Relaxed structures: AsTe2

In AsTe2, one Te atom in 24 (site 2 of 4) was replaced by P, Se or Bi. All runs used one cell of 36 atoms, in which the atoms and the lattice relaxed.

AsTe2 (P21), relaxed in r2SCAN+D3(BJ):
{"group": "P2_1", "cell": {"a": 4.484, "b": 11.277, "c": 7.586, "beta": 107.08}, "sites": [["As", "2a", 0.1681, 0.2152, 0.6778], ["As", "2a", 0.1833, 0.4984, 0.0376], ["Te", "2a", 0.055, 0.9884, 0.6778], ["Te", "2a", 0.3138, 0.7242, 0.0312], ["Te", "2a", 0.325, 0.9918, 0.2586], ["Te", "2a", 0.4006, 0.2216, 0.3898]]}

AsTe2 (P21), relaxed in rVV10:
{"group": "P2_1", "cell": {"a": 4.406, "b": 11.546, "c": 7.731, "beta": 106.48}, "sites": [["As", "2a", 0.135, 0.215, 0.6746], ["As", "2a", 0.2119, 0.4996, 0.0323], ["Te", "2a", 0.0523, 0.9851, 0.6828], ["Te", "2a", 0.3196, 0.7291, 0.0308], ["Te", "2a", 0.3235, 0.989, 0.2627], ["Te", "2a", 0.3972, 0.2218, 0.3893]]}

P substituting for Te (site 2 of 4) in AsTe2 (P21), 1 in 24, relaxed in r2SCAN+D3(BJ):
36
Lattice="8.8091 0.0179 -4.3773 5.1338 0.0295 8.3176 -0.0345 -11.2634 -0.0193" pbc="T T T"
As 8.934 -5.687 -3.215
Te 8.553 -8.276 -3.115
Te 5.063 -8.103 -1.786
Te 5.92 -5.487 -1.589
Te 7.763 -2.545 -1.476
P 9.836 -5.675 -0.926
As 7.587 0.003 -0.895
As 10.161 -7.987 -0.809
As 2.623 -8.054 -0.662
Te 2.47 -5.498 -0.136
Te 5.09 -11.121 0.155
As 7.804 -5.596 0.325
As 4.974 -2.42 0.626
Te 7.366 -8.097 1.059
Te 9.158 -11.199 1.236
Te 1.573 -11.17 1.355
Te 10.115 -2.547 1.51
Te 2.515 -2.497 1.719
Te 11.348 -7.888 2.068
Te 3.837 -8.09 2.537
Te 12.199 -5.331 2.47
Te 4.746 -5.497 2.76
Te 6.557 -2.501 2.803
As 8.918 -7.966 3.227
As 6.299 -11.207 3.308
Te 8.756 -5.432 3.787
Te 11.455 -11.066 4.2
Te 3.852 -11.12 4.396
As 11.308 -2.366 4.623
As 3.76 -2.444 4.834
As 6.327 -5.568 4.927
Te 7.932 -11.103 5.453
Te 6.161 -8.12 5.477
Te 8.856 -2.436 5.733
Te 5.326 -2.528 7.043
As 5.111 -11.232 7.499

P substituting for Te (site 2 of 4) in AsTe2 (P21), 1 in 24, relaxed in rVV10:
36
Lattice="8.9349 0.0348 -4.2836 5.2707 0.014 8.2673 -0.043 -11.5332 0.0074" pbc="T T T"
As 8.994 -5.796 -3.074
Te 8.646 -8.479 -3.047
Te 5.144 -8.318 -1.692
Te 5.971 -5.598 -1.501
Te 7.911 -2.649 -1.417
As 7.796 0.005 -0.95
P 9.964 -5.784 -0.772
As 10.286 -8.155 -0.653
As 2.641 -8.267 -0.516
Te 2.469 -5.606 -0.137
Te 5.216 -11.348 0.204
As 7.881 -5.724 0.51
As 5.086 -2.477 0.501
Te 7.494 -8.331 1.181
Te 9.348 -11.424 1.321
Te 1.63 -11.4 1.395
Te 10.289 -2.603 1.53
Te 2.569 -2.561 1.67
Te 11.577 -8.112 2.229
Te 12.362 -5.423 2.481
Te 3.905 -8.272 2.55
Te 4.778 -5.577 2.776
Te 6.697 -2.622 2.799
As 6.5 -11.5 3.234
As 9.073 -8.171 3.461
Te 8.89 -5.529 3.858
Te 11.702 -11.301 4.256
Te 3.971 -11.353 4.389
As 11.555 -2.432 4.522
As 3.86 -2.497 4.663
As 6.371 -5.715 5.047
Te 8.126 -11.353 5.495
Te 6.275 -8.38 5.459
Te 9.05 -2.52 5.723
Te 5.47 -2.652 6.981
As 5.349 0.011 7.378

Bi substituting for Te (site 2 of 4) in AsTe2 (P21), 1 in 24, relaxed in r2SCAN+D3(BJ):
36
Lattice="8.8564 0.0126 -4.4272 5.0896 0.0027 8.2673 -0.0142 -11.3446 0.0052" pbc="T T T"
As 8.981 -5.686 -3.548
Te 8.694 -8.228 -3.05
Te 5.112 -8.179 -1.778
Te 5.988 -5.558 -1.574
Te 7.749 -2.544 -1.48
As 7.571 -11.32 -0.951
As 10.334 -8.156 -0.828
Bi 10.09 -5.39 -0.768
As 2.662 -8.14 -0.704
Te 2.512 -5.562 -0.265
Te 5.108 -11.207 0.111
As 4.974 -2.437 0.534
As 7.602 -5.606 0.565
Te 7.438 -8.181 1.085
Te 9.168 -11.241 1.206
Te 1.561 -11.248 1.393
Te 10.093 -2.512 1.447
Te 2.5 -2.501 1.578
Te 11.439 -8.121 2.19
Te 12.136 -5.489 2.22
Te 3.883 -8.228 2.483
Te 4.746 -5.598 2.67
Te 6.506 -2.55 2.749
As 6.291 -11.333 3.275
As 8.947 -8.109 3.282
Te 8.798 -5.541 3.751
Te 11.457 -11.2 4.169
Te 3.834 -11.22 4.346
As 11.287 -2.429 4.547
As 6.348 -5.66 4.834
As 3.707 -2.446 4.8
Te 7.907 -11.244 5.428
Te 6.159 -8.223 5.383
Te 8.828 -2.502 5.635
Te 5.248 -2.549 6.999
As 5.06 -11.332 7.5

Bi substituting for Te (site 2 of 4) in AsTe2 (P21), 1 in 24, relaxed in rVV10:
36
Lattice="8.9491 0.0089 -4.3392 5.2394 0.0133 8.2962 -0.0159 -11.5924 -0.0085" pbc="T T T"
As 9.007 -5.797 -3.405
Te 8.781 -8.435 -2.994
Te 5.191 -8.369 -1.749
Te 6.042 -5.651 -1.512
Te 7.874 -2.647 -1.416
As 7.761 -11.57 -0.997
As 10.437 -8.341 -0.671
As 2.685 -8.326 -0.598
Bi 10.213 -5.494 -0.613
Te 2.514 -5.654 -0.271
Te 5.221 -11.417 0.133
As 5.062 -2.491 0.462
As 7.637 -5.751 0.745
Te 7.551 -8.416 1.175
Te 9.353 -11.457 1.264
Te 1.628 -11.456 1.369
Te 10.25 -2.578 1.538
Te 2.529 -2.56 1.591
Te 11.646 -8.313 2.318
Te 12.33 -5.583 2.365
Te 3.973 -8.402 2.505
Te 4.76 -5.666 2.728
Te 6.633 -2.65 2.781
As 6.504 0.01 3.209
As 9.091 -8.287 3.487
Te 8.911 -5.62 3.814
Te 11.699 -11.409 4.238
Te 3.957 -11.425 4.339
As 11.529 -2.479 4.535
As 3.826 -2.495 4.702
As 6.394 -5.772 4.983
Te 6.284 -8.44 5.432
Te 8.106 -11.453 5.46
Te 9.009 -2.558 5.699
Te 5.403 -2.64 6.995
As 5.274 -11.572 7.406
